Relaxed point defects in HgZn7Mg24O32 (Pm-3m)

Each is one defect in a periodic cell, named by the atoms that it adds and removes. Nearby atoms may have rearranged, and its site needn't be the most stable one. Unless it was free, the lattice is the bulk crystal's, which may come from another functional.

One O vacancy (Hg2Mg48O63Zn14, charge +2), loosely relaxed in r2SCAN:
127
Lattice="8.5039 8.5039 0 8.5039 0 -8.5039 0 8.5039 -8.5039" pbc="T T T"
O 10.612 10.588 -14.923
Mg 12.743 10.636 -14.877
O 12.746 12.75 -14.887
Mg 14.872 12.756 -14.878
Mg 12.765 14.885 -14.886
O 14.896 14.887 -14.885
O 8.541 8.506 -14.774
Mg 17.001 14.836 -14.839
Mg 10.645 8.503 -14.658
O 8.508 6.365 -12.758
O 6.348 8.505 -12.757
O 8.505 10.644 -12.758
O 12.745 10.626 -12.763
Mg 14.871 10.637 -12.759
O 10.635 12.755 -12.757
Zn 12.759 12.756 -12.758
O 14.867 12.757 -12.757
Zn 16.992 12.757 -12.759
O 12.747 14.886 -12.75
Mg 14.874 14.878 -12.755
Mg 10.633 6.364 -12.725
Zn 8.477 8.505 -12.741
O 10.655 8.504 -12.699
Zn 12.767 8.504 -12.716
Mg 10.63 10.643 -12.722
O 8.492 8.505 -10.77
Mg 8.501 6.358 -10.654
Mg 6.35 8.505 -10.652
Mg 8.497 10.652 -10.653
Mg 16.998 10.677 -10.677
O 8.506 4.254 -10.648
Mg 10.631 4.286 -10.645
O 6.364 6.389 -10.621
O 10.632 6.386 -10.623
O 4.176 8.502 -10.586
Mg 10.67 8.503 -10.635
O 12.781 8.504 -10.635
Mg 14.869 8.505 -10.637
O 6.36 10.621 -10.621
O 10.628 10.62 -10.621
Mg 12.762 10.627 -10.628
O 14.894 10.629 -10.628
Mg 10.631 12.721 -10.645
O 8.507 12.755 -10.648
O 12.746 12.763 -10.627
Mg 14.872 12.76 -10.638
O 10.614 14.923 -10.591
Mg 12.745 14.876 -10.637
O 8.539 2.244 -8.506
Mg 10.643 2.353 -8.504
O 6.346 4.256 -8.505
Zn 8.477 4.271 -8.506
O 10.655 4.311 -8.506
Zn 12.766 4.293 -8.505
O 8.494 6.239 -8.506
O 4.173 6.429 -8.505
Mg 6.351 6.359 -8.505
Mg 10.67 6.376 -8.506
O 12.78 6.374 -8.505
Mg 14.871 6.371 -8.505
Hg 0.247 8.505 -8.506
Zn 4.307 8.505 -8.505
O 6.254 8.504 -8.505
Hg 8.531 8.504 -8.505
O 10.802 8.502 -8.505
Zn 12.813 8.503 -8.505
O 14.876 8.505 -8.505
O 4.175 10.579 -8.504
Mg 10.67 10.632 -8.504
O 12.781 10.634 -8.505
Mg 14.869 10.637 -8.505
Mg 6.349 10.652 -8.505
O 8.491 10.769 -8.505
Zn 8.476 12.738 -8.506
O 10.658 12.697 -8.505
Zn 12.766 12.715 -8.505
O 6.344 12.754 -8.505
Mg 10.644 14.656 -8.507
O 8.536 14.766 -8.506
Mg 4.26 2.123 -6.381
O 6.392 2.126 -6.382
O 4.242 4.259 -6.384
Mg 6.368 4.257 -6.373
O 8.506 4.254 -6.364
Mg 10.632 4.285 -6.366
O 2.11 6.42 -6.424
Mg 4.241 6.373 -6.373
O 6.363 6.39 -6.388
Mg 8.5 6.357 -6.357
O 10.63 6.385 -6.389
O 4.177 8.504 -6.424
Mg 6.35 8.506 -6.357
Mg 10.67 8.502 -6.377
O 12.78 8.504 -6.373
Mg 14.869 8.506 -6.372
O 6.361 10.622 -6.389
O 10.629 10.62 -6.387
Mg 8.498 10.651 -6.358
Mg 10.632 12.72 -6.366
O 8.507 12.755 -6.363
Mg 8.495 2.173 -6.335
O 8.493 8.505 -6.241
Mg 6.367 2.133 -4.251
O 2.131 4.251 -4.254
Zn 4.255 4.252 -4.253
O 6.363 4.253 -4.253
Zn 8.488 4.253 -4.254
O 4.243 6.382 -4.26
Mg 6.37 6.374 -4.254
O 8.508 6.366 -4.253
Mg 10.632 6.364 -4.288
O 6.348 8.506 -4.253
Zn 8.477 8.505 -4.271
O 10.655 8.504 -4.312
Zn 12.767 8.504 -4.292
O 8.505 10.644 -4.253
Mg 10.63 10.643 -4.286
O 4.24 2.122 -4.246
Mg 10.645 8.503 -2.354
Mg 8.497 6.332 -2.172
O 8.541 8.506 -2.238
O 2.106 2.083 -2.083
Mg 4.238 2.131 -2.132
O 4.241 4.245 -2.123
Mg 6.367 4.251 -2.132
Mg 4.263 6.381 -2.124
O 6.394 6.381 -2.125

One O vacancy (Hg2Mg48O63Zn14, charge +1, atomic moments summing to 0.7 μB), relaxed in r2SCAN:
127
Lattice="8.5039 8.5039 0 8.5039 0 -8.5039 0 8.5039 -8.5039" pbc="T T T"
O 10.616 10.617 -14.897
Mg 12.738 10.64 -14.873
O 12.745 12.753 -14.883
Mg 14.87 12.759 -14.881
Mg 12.77 14.887 -14.888
O 14.89 14.88 -14.879
Mg 16.995 14.854 -14.857
O 8.507 8.505 -14.76
Mg 10.642 8.505 -14.676
O 8.502 6.36 -12.756
O 6.339 8.505 -12.753
Zn 8.47 8.505 -12.752
O 8.501 10.649 -12.756
O 12.744 10.629 -12.76
Mg 14.87 10.634 -12.754
O 10.635 12.756 -12.757
Zn 12.756 12.756 -12.757
O 14.86 12.757 -12.757
Zn 16.988 12.757 -12.758
O 12.746 14.884 -12.754
Mg 14.871 14.88 -12.76
Mg 10.628 6.362 -12.731
O 10.658 8.504 -12.705
Zn 12.768 8.504 -12.715
Mg 10.626 10.645 -12.73
O 8.489 8.505 -10.773
O 8.501 4.256 -10.654
Mg 8.496 6.355 -10.657
Mg 6.337 8.506 -10.653
Mg 8.494 10.655 -10.657
Mg 16.993 10.659 -10.658
O 8.502 12.753 -10.655
Mg 10.627 4.278 -10.647
O 6.359 6.389 -10.622
O 10.628 6.385 -10.623
O 4.181 8.503 -10.599
Mg 10.67 8.503 -10.637
O 12.778 8.504 -10.637
Mg 14.897 8.505 -10.604
O 6.357 10.622 -10.622
O 10.626 10.62 -10.623
Mg 12.768 10.625 -10.626
O 14.888 10.635 -10.634
Mg 10.627 12.728 -10.647
O 12.745 12.76 -10.63
Mg 14.87 12.756 -10.634
O 10.617 14.894 -10.617
Mg 12.74 14.873 -10.64
O 8.505 2.258 -8.505
Mg 10.639 2.334 -8.505
O 6.336 4.26 -8.505
Zn 8.472 4.26 -8.505
O 10.659 4.305 -8.506
Zn 12.768 4.293 -8.505
O 8.491 6.236 -8.505
O 4.179 6.415 -8.505
Mg 6.338 6.359 -8.505
Mg 10.67 6.373 -8.505
O 12.777 6.372 -8.505
Mg 14.897 6.404 -8.505
Hg 0.662 8.502 -8.505
Zn 4.244 8.506 -8.505
O 6.225 8.504 -8.505
Hg 8.517 8.504 -8.505
O 10.799 8.502 -8.505
Zn 12.833 8.503 -8.505
O 14.885 8.505 -8.505
O 4.179 10.595 -8.504
Mg 10.669 10.635 -8.505
O 12.778 10.636 -8.505
Mg 14.897 10.605 -8.505
Mg 6.337 10.652 -8.505
O 8.488 10.773 -8.505
O 6.335 12.75 -8.505
O 10.661 12.703 -8.505
Zn 12.768 12.713 -8.505
Zn 8.471 12.75 -8.505
Mg 10.642 14.674 -8.506
O 8.5 14.753 -8.506
Mg 4.264 2.121 -6.384
O 6.384 2.131 -6.377
Mg 8.489 2.155 -6.353
O 4.242 4.256 -6.381
Mg 6.367 4.251 -6.376
O 8.502 4.256 -6.357
Mg 10.628 4.279 -6.363
O 2.115 6.393 -6.395
Mg 4.237 6.37 -6.37
O 6.361 6.389 -6.388
Mg 8.497 6.354 -6.354
O 10.629 6.386 -6.387
O 4.181 8.505 -6.412
Mg 6.337 8.505 -6.357
Mg 10.669 8.503 -6.374
O 12.777 8.504 -6.372
Mg 14.896 8.505 -6.406
O 6.358 10.621 -6.388
O 10.627 10.622 -6.388
Mg 8.494 10.655 -6.354
Mg 10.627 12.729 -6.364
O 8.502 12.753 -6.355
O 8.49 8.505 -6.238
Mg 6.365 2.13 -4.256
O 2.131 4.252 -4.254
Zn 4.252 4.252 -4.253
O 6.357 4.253 -4.254
Zn 8.484 4.253 -4.253
O 4.242 6.38 -4.257
O 8.502 6.36 -4.255
Mg 10.628 6.363 -4.28
O 6.339 8.505 -4.257
Zn 8.471 8.505 -4.259
O 10.658 8.504 -4.306
Zn 12.768 8.504 -4.295
O 8.5 10.649 -4.255
Mg 10.626 10.645 -4.28
O 4.24 2.125 -4.25
Mg 6.367 6.376 -4.25
O 8.508 8.505 -2.252
Mg 10.642 8.503 -2.336
Mg 8.49 6.35 -2.153
O 2.111 2.111 -2.113
Mg 4.234 2.135 -2.136
O 4.24 4.249 -2.127
Mg 6.366 4.256 -2.13
Mg 4.266 6.383 -2.123
O 6.385 6.376 -2.131

One Hg vacancy (HgMg48O64Zn14, charge -2), loosely relaxed in r2SCAN:
127
Lattice="8.5039 8.5039 0 8.5039 0 -8.5039 0 8.5039 -8.5039" pbc="T T T"
O 10.625 10.629 -14.882
Mg 12.737 10.628 -14.885
Mg 10.627 12.74 -14.885
O 12.756 12.757 -14.869
Mg 14.885 12.772 -14.885
Mg 12.77 14.885 -14.885
O 14.881 14.884 -14.882
O 8.503 8.504 -14.771
O 8.504 6.348 -12.761
O 6.346 8.505 -12.761
Zn 8.502 8.504 -12.801
O 10.659 8.503 -12.761
Mg 10.626 10.626 -12.771
O 12.755 10.643 -12.756
O 8.503 10.66 -12.762
O 10.642 12.755 -12.756
Zn 12.755 12.756 -12.756
O 14.868 12.757 -12.756
O 12.757 14.869 -12.757
Mg 14.885 14.886 -12.77
Mg 14.884 10.628 -12.74
Mg 10.628 14.884 -12.742
O 8.502 8.504 -10.786
O 8.502 4.248 -10.661
Mg 8.501 6.341 -10.667
O 4.246 8.504 -10.661
Mg 6.34 8.504 -10.668
Mg 10.666 8.504 -10.668
O 12.759 8.504 -10.661
Mg 8.505 10.667 -10.668
O 8.502 12.76 -10.661
O 6.378 6.381 -10.627
O 10.622 6.382 -10.626
O 6.383 10.625 -10.623
O 10.626 10.626 -10.629
Mg 12.769 10.627 -10.627
O 14.881 10.63 -10.628
Mg 14.884 12.743 -10.627
Mg 10.626 12.769 -10.627
O 12.755 12.756 -10.643
O 10.627 14.881 -10.63
Mg 12.74 14.885 -10.628
Mg 6.432 2.071 -8.499
O 8.503 2.237 -8.505
O 6.346 4.247 -8.505
Zn 8.503 4.207 -8.505
O 10.659 4.247 -8.504
O 8.505 6.221 -8.504
O 4.247 6.348 -8.505
Mg 6.34 6.341 -8.505
Mg 10.666 6.34 -8.504
O 12.76 6.347 -8.505
Mg 2.068 6.434 -8.503
O 2.236 8.504 -8.505
Zn 4.206 8.504 -8.506
O 6.22 8.507 -8.505
Hg 8.501 8.504 -8.505
O 10.785 8.502 -8.504
Zn 12.8 8.504 -8.505
O 14.77 8.504 -8.505
O 4.245 10.661 -8.504
Mg 6.339 10.668 -8.501
Mg 10.665 10.667 -8.507
O 12.759 10.66 -8.504
O 8.5 10.786 -8.505
O 6.346 12.761 -8.504
Zn 8.502 12.8 -8.505
O 10.658 12.76 -8.504
Zn 12.754 12.756 -8.505
O 8.503 14.771 -8.505
Mg 6.433 0.004 -6.435
Mg 4.258 2.123 -6.382
O 6.37 2.132 -6.372
Mg 8.498 2.069 -6.436
Mg 6.381 4.244 -6.382
Mg 2.123 4.262 -6.382
O 4.252 4.252 -6.366
Mg 0.002 6.433 -6.434
O 2.129 6.374 -6.377
Mg 4.241 6.381 -6.382
O 6.384 6.386 -6.384
O 10.627 6.379 -6.381
Mg 2.069 8.501 -6.436
O 6.375 10.629 -6.379
O 10.619 10.623 -6.385
O 8.504 4.247 -6.349
Mg 8.505 6.34 -6.341
O 4.246 8.504 -6.349
Mg 6.339 8.507 -6.342
Mg 10.666 8.501 -6.341
O 12.759 8.504 -6.349
Mg 8.497 10.667 -6.342
O 8.504 12.76 -6.348
O 8.504 8.503 -6.222
O 4.251 2.139 -4.253
Mg 6.379 2.124 -4.261
O 2.137 4.25 -4.253
Zn 4.25 4.252 -4.253
O 6.364 4.253 -4.253
Zn 8.503 4.252 -4.253
Mg 2.123 6.379 -4.265
O 4.253 6.365 -4.253
Zn 4.251 8.504 -4.253
Zn 12.755 8.504 -4.253
Zn 8.502 12.756 -4.253
Mg 2.121 2.121 -4.242
O 8.505 6.348 -4.248
Mg 6.382 6.382 -4.242
O 6.347 8.505 -4.248
Zn 8.503 8.504 -4.208
O 10.659 8.502 -4.247
O 8.503 10.66 -4.249
O 8.503 8.504 -2.237
Mg 2.07 0.001 -2.072
Mg 0.002 2.07 -2.071
O 2.13 2.129 -2.131
Mg 4.241 2.124 -2.124
Mg 2.121 4.24 -2.124
O 4.25 4.253 -2.14
Mg 6.379 4.263 -2.124
Mg 4.261 6.381 -2.124
O 6.371 6.374 -2.131
Mg 8.499 6.435 -2.071
Mg 6.433 8.502 -2.07
Mg 2.069 2.069 -0.004
Zn 4.25 4.252 -0.001
Mg 6.433 6.434 -0.002

One interstitial O atom (Hg2Mg48O65Zn14, charge -2), loosely relaxed in r2SCAN:
129
Lattice="8.5039 8.5039 0 8.5039 0 -8.5039 0 8.5039 -8.5039" pbc="T T T"
Hg 8.55 8.547 -16.967
Zn 12.762 12.761 -16.984
O 9.722 9.715 -15.793
O 12.845 12.845 -14.88
Mg 14.881 12.774 -14.876
O 14.837 14.836 -14.896
Mg 12.776 14.881 -14.876
Mg 12.81 10.678 -14.835
Mg 10.679 12.815 -14.834
Mg 16.979 14.83 -14.848
Mg 14.833 16.978 -14.848
O 8.233 8.23 -14.577
O 10.982 10.988 -14.538
Zn 8.507 8.504 -12.751
Zn 12.759 8.529 -12.757
Zn 12.746 12.746 -12.769
Zn 8.531 12.758 -12.757
O 14.872 12.755 -12.758
Zn 16.997 12.752 -12.758
O 12.757 14.871 -12.758
Mg 14.885 14.884 -12.764
Zn 12.754 16.996 -12.758
O 8.514 6.287 -12.719
O 6.29 8.513 -12.719
O 10.667 8.492 -12.747
O 12.841 10.633 -12.674
Mg 14.88 10.637 -12.74
O 8.495 10.665 -12.745
Mg 10.677 10.676 -12.71
O 10.635 12.842 -12.673
Mg 10.638 14.88 -12.739
O 8.506 8.505 -10.782
O 8.514 4.29 -10.718
Mg 8.501 6.334 -10.677
O 4.291 8.513 -10.718
Mg 6.334 8.501 -10.676
Mg 10.668 8.498 -10.674
O 12.747 8.489 -10.659
O 14.836 10.616 -10.677
Mg 8.498 10.666 -10.673
Mg 16.979 10.665 -10.676
O 8.489 12.745 -10.659
O 10.616 14.834 -10.678
Mg 10.666 16.978 -10.676
O 6.388 6.387 -10.621
O 10.631 6.385 -10.626
O 6.384 10.63 -10.626
O 10.624 10.624 -10.617
Mg 12.772 10.636 -10.635
Mg 14.884 12.748 -10.629
Mg 10.637 12.771 -10.635
O 12.755 12.753 -10.643
Mg 12.748 14.883 -10.628
O 8.233 2.437 -8.771
O 2.437 8.223 -8.772
O 6.292 4.289 -8.497
Zn 8.505 4.266 -8.507
O 10.669 4.272 -8.515
O 8.508 6.232 -8.505
O 4.291 6.287 -8.497
Mg 6.333 6.332 -8.509
Mg 10.668 6.342 -8.513
O 12.748 6.353 -8.522
Zn 4.263 8.507 -8.508
O 6.231 8.507 -8.505
Hg 8.498 8.499 -8.512
O 10.769 8.5 -8.509
Zn 12.759 8.489 -8.521
O 14.724 8.476 -8.533
O 12.743 10.643 -8.506
O 4.269 10.668 -8.514
Mg 6.341 10.667 -8.512
Mg 10.66 10.658 -8.509
Mg 14.834 10.663 -8.535
O 8.5 10.767 -8.509
O 6.353 12.746 -8.522
O 10.645 12.741 -8.506
Zn 8.49 12.756 -8.521
Zn 12.756 12.752 -8.518
O 8.476 14.721 -8.533
Mg 10.664 14.828 -8.536
Mg 4.254 2.128 -6.375
O 6.361 2.129 -6.378
O 4.242 4.239 -6.361
Mg 2.13 4.251 -6.375
Mg 6.365 4.251 -6.39
O 2.131 6.357 -6.377
Mg 4.254 6.361 -6.391
O 6.387 6.385 -6.379
O 10.628 6.395 -6.384
O 12.743 8.502 -6.365
O 6.394 10.626 -6.385
O 10.62 10.618 -6.388
O 8.503 12.74 -6.365
Mg 8.476 2.186 -6.326
O 8.495 4.27 -6.345
Mg 8.5 6.34 -6.342
Mg 2.188 8.465 -6.328
O 4.269 8.492 -6.345
Mg 6.34 8.499 -6.343
Mg 10.66 8.499 -6.35
Mg 8.5 10.658 -6.349
O 8.502 8.501 -6.241
O 4.24 2.144 -4.263
Mg 6.363 2.116 -4.257
O 2.146 4.238 -4.263
Zn 4.252 4.249 -4.255
O 6.367 4.25 -4.256
Mg 2.118 6.36 -4.256
O 4.251 6.365 -4.257
Mg 6.371 6.37 -4.252
O 8.49 6.352 -4.263
O 6.353 8.489 -4.263
Zn 8.491 8.489 -4.251
O 10.646 8.502 -4.265
O 8.503 10.644 -4.265
Mg 2.129 2.127 -4.248
O 8.476 8.475 -2.286
Mg 8.506 6.353 -2.151
Mg 6.356 8.505 -2.151
O 2.127 2.128 -2.138
Mg 4.249 2.117 -2.14
Mg 2.118 4.25 -2.141
O 4.251 4.25 -2.14
Mg 6.37 4.253 -2.137
Mg 4.255 6.369 -2.137
O 6.371 6.37 -2.135
Mg 2.189 2.196 -0.017
Mg 6.356 6.354 0

One interstitial O atom (Hg2Mg48O65Zn14, charge -1, atomic moments summing to 0.9 μB), relaxed in r2SCAN:
129
Lattice="8.5039 8.5039 0 8.5039 0 -8.5039 0 8.5039 -8.5039" pbc="T T T"
Zn 12.764 12.763 -16.986
Hg 8.595 8.593 -16.921
O 9.924 9.92 -15.587
O 12.839 12.838 -14.883
Mg 14.882 12.772 -14.88
O 14.85 14.848 -14.89
Mg 12.774 14.881 -14.879
O 8.285 8.282 -14.678
O 11.031 11.032 -14.486
Zn 8.493 8.491 -12.778
O 10.654 8.493 -12.756
Zn 12.764 8.527 -12.752
O 8.494 10.652 -12.756
Zn 12.741 12.74 -12.774
Zn 8.529 12.762 -12.752
O 14.875 12.755 -12.759
Zn 16.994 12.751 -12.761
O 12.756 14.874 -12.758
Mg 14.875 14.874 -12.761
Zn 12.753 16.993 -12.761
O 8.507 6.311 -12.739
O 6.313 8.506 -12.739
O 12.838 10.629 -12.677
Mg 14.881 10.634 -12.742
Mg 10.654 10.653 -12.669
O 10.631 12.837 -12.676
Mg 10.635 14.88 -12.741
O 8.501 8.5 -10.792
O 8.507 4.27 -10.696
Mg 8.496 6.335 -10.675
O 4.271 8.506 -10.696
Mg 6.336 8.495 -10.675
Mg 10.661 8.489 -10.667
O 12.749 8.489 -10.656
O 14.848 10.621 -10.666
Mg 8.489 10.66 -10.667
Mg 16.971 10.655 -10.69
O 8.49 12.747 -10.657
O 10.622 14.847 -10.665
Mg 10.656 16.97 -10.689
O 6.383 6.383 -10.626
O 10.627 6.376 -10.633
O 6.377 10.626 -10.634
O 10.619 10.618 -10.613
Mg 12.771 10.633 -10.633
Mg 10.634 12.77 -10.633
O 12.755 12.754 -10.639
Mg 14.874 12.751 -10.64
Mg 12.752 14.873 -10.639
O 8.285 2.334 -8.722
O 2.335 8.281 -8.722
Zn 8.493 4.235 -8.519
O 6.314 4.27 -8.504
O 10.654 4.256 -8.515
O 8.503 6.22 -8.51
O 4.271 6.313 -8.504
Mg 6.335 6.334 -8.513
Mg 10.662 6.345 -8.521
O 12.75 6.354 -8.52
Zn 4.235 8.492 -8.519
O 6.22 8.502 -8.51
Hg 8.494 8.493 -8.518
O 10.769 8.496 -8.512
Zn 12.765 8.488 -8.521
O 14.749 8.488 -8.521
O 12.744 10.644 -8.509
O 4.256 10.653 -8.514
Mg 6.345 10.66 -8.521
Mg 10.656 10.654 -8.507
Mg 14.823 10.653 -8.543
O 8.497 10.767 -8.512
O 6.355 12.748 -8.52
O 10.645 12.742 -8.509
Zn 8.49 12.763 -8.521
Zn 12.753 12.751 -8.521
O 8.489 14.747 -8.521
Mg 10.655 14.821 -8.543
O 6.354 2.125 -6.383
O 4.243 4.241 -6.369
Mg 6.356 4.257 -6.386
O 8.495 4.256 -6.358
Mg 10.654 4.345 -6.355
O 2.127 6.351 -6.382
Mg 4.259 6.354 -6.386
O 6.38 6.379 -6.383
O 10.622 6.397 -6.39
O 4.257 8.493 -6.358
Mg 10.656 8.5 -6.355
O 12.744 8.5 -6.365
Mg 14.823 8.467 -6.355
O 6.397 10.621 -6.391
O 10.623 10.622 -6.385
Mg 12.755 10.629 -6.379
Mg 4.344 10.653 -6.355
Mg 8.501 10.654 -6.355
O 8.501 12.742 -6.365
Mg 10.631 12.753 -6.379
Mg 8.469 14.821 -6.355
Mg 8.395 2.192 -6.317
Mg 8.492 6.345 -6.349
Mg 2.193 8.39 -6.317
Mg 6.345 8.49 -6.349
O 8.499 8.498 -6.241
O 4.242 2.136 -4.262
Mg 6.355 2.12 -4.252
O 2.138 4.24 -4.262
Zn 4.251 4.249 -4.256
O 6.368 4.248 -4.258
Mg 2.121 6.353 -4.25
O 4.249 6.366 -4.258
O 8.491 6.354 -4.261
O 6.355 8.49 -4.261
O 10.646 8.5 -4.266
O 8.5 10.644 -4.266
Mg 10.63 10.628 -4.253
Mg 6.373 6.371 -4.248
Zn 8.49 8.488 -4.245
O 8.489 8.487 -2.261
O 2.123 2.123 -2.148
Mg 4.255 2.119 -2.15
O 4.248 4.247 -2.139
Mg 2.12 4.254 -2.15
Mg 6.372 4.257 -2.135
Mg 4.258 6.371 -2.135
O 6.374 6.373 -2.132
Mg 8.503 6.363 -2.142
Mg 6.364 8.502 -2.142
Mg 2.192 2.193 -0.106
Mg 6.364 6.363 -0.002

One interstitial Mg atom (Hg2Mg49O64Zn14, charge +2), loosely relaxed in r2SCAN:
129
Lattice="8.5039 8.5039 0 8.5039 0 -8.5039 0 8.5039 -8.5039" pbc="T T T"
O 10.679 10.621 -14.892
O 12.747 12.82 -14.866
Mg 14.892 12.807 -14.884
O 14.905 14.91 -14.899
Mg 8.508 6.356 -14.836
O 8.534 8.521 -14.742
Mg 10.626 8.482 -14.726
Mg 12.749 10.851 -14.662
O 12.748 14.872 -12.875
O 6.366 8.521 -12.789
Zn 12.746 12.707 -12.807
O 10.647 12.762 -12.751
Mg 14.89 14.903 -12.808
Zn 8.491 4.268 -12.742
O 8.473 6.372 -12.733
Mg 10.613 6.374 -12.713
Zn 8.49 8.523 -12.741
O 10.612 8.511 -12.696
Zn 12.747 8.494 -12.656
Mg 10.605 10.63 -12.707
O 12.748 10.648 -12.693
Mg 14.892 10.632 -12.705
O 8.506 10.668 -12.747
O 14.845 12.768 -12.747
Mg 12.728 14.498 -11.015
O 4.246 8.688 -10.858
Mg 6.369 8.583 -10.752
Mg 8.504 2.175 -10.652
O 8.44 8.505 -10.738
Mg 8.488 10.683 -10.651
Mg 8.52 14.864 -10.651
O 8.471 4.277 -10.638
Mg 10.612 4.297 -10.634
O 6.232 6.397 -10.615
Mg 8.477 6.361 -10.649
O 10.594 6.401 -10.609
Mg 12.75 6.389 -10.619
Mg 10.624 8.507 -10.616
O 12.749 8.506 -10.626
Mg 14.877 8.507 -10.616
O 10.591 10.615 -10.604
Mg 12.747 10.597 -10.604
O 14.903 10.617 -10.603
O 6.378 10.668 -10.62
O 12.748 12.638 -10.641
Mg 10.6 12.703 -10.61
Mg 14.888 12.707 -10.611
O 8.517 12.777 -10.639
O 10.74 14.88 -10.634
Zn 4.32 7.593 -9.418
Mg 6.365 2.13 -8.486
O 8.534 2.267 -8.488
Mg 10.626 2.285 -8.528
O 6.367 4.219 -8.489
Zn 8.491 4.268 -8.487
O 10.611 4.315 -8.497
Zn 12.746 4.353 -8.516
O 8.439 6.272 -8.505
Mg 10.623 6.394 -8.503
O 12.748 6.384 -8.503
Mg 14.875 6.392 -8.505
Hg 0.115 8.525 -8.485
O 2.537 8.458 -8.55
O 5.953 8.495 -8.522
Hg 8.383 8.525 -8.484
O 10.73 8.512 -8.496
Zn 12.749 8.516 -8.495
O 14.768 8.514 -8.496
Mg 10.63 10.637 -8.487
O 12.749 10.637 -8.491
Mg 6.36 10.778 -8.52
O 8.456 10.773 -8.486
O 4.24 10.851 -8.508
O 10.628 12.729 -8.489
Zn 12.748 12.656 -8.469
O 6.377 12.814 -8.499
Zn 8.503 12.776 -8.486
O 8.554 14.776 -8.505
Mg 6.368 6.255 -8.428
Mg 10.646 14.783 -8.449
O 4.25 6.153 -8.32
Mg 4.221 9.13 -7.88
Mg 6.365 0.02 -6.374
Mg 4.244 2.137 -6.37
O 6.39 2.129 -6.376
Mg 10.606 4.304 -6.379
O 10.592 6.407 -6.395
Mg 12.75 6.406 -6.412
Mg 10.63 8.525 -6.374
O 12.749 8.52 -6.372
O 6.315 10.629 -6.38
O 10.601 10.633 -6.378
Mg 8.505 2.173 -6.332
Mg 2.12 4.242 -6.345
O 4.245 4.234 -6.332
Mg 6.369 4.238 -6.344
O 8.507 4.262 -6.342
Mg 4.247 6.337 -6.27
O 2.114 6.391 -6.344
O 6.382 6.39 -6.344
Mg 8.49 6.358 -6.328
Mg 8.487 10.679 -6.33
O 8.487 12.768 -6.341
O 4.242 8.505 -6.159
Mg 6.361 8.49 -6.228
O 8.456 8.523 -6.238
Zn 12.748 8.54 -4.353
Mg 2.119 2.16 -4.265
O 4.244 2.175 -4.273
Mg 6.369 2.163 -4.267
Mg 10.601 6.399 -4.307
O 10.627 8.52 -4.282
O 2.104 4.27 -4.235
Zn 4.242 4.267 -4.239
O 6.382 4.269 -4.239
Zn 8.498 4.268 -4.238
O 4.246 6.37 -4.21
Mg 6.383 6.376 -4.21
O 8.518 6.372 -4.234
O 6.378 8.513 -4.194
Zn 8.504 8.525 -4.234
O 8.486 10.67 -4.241
Mg 4.243 2.234 -2.17
O 8.555 8.506 -2.234
Mg 10.646 8.561 -2.228
O 2.109 2.162 -2.116
O 4.244 4.295 -2.137
Mg 6.381 4.298 -2.131
O 6.398 6.401 -2.107
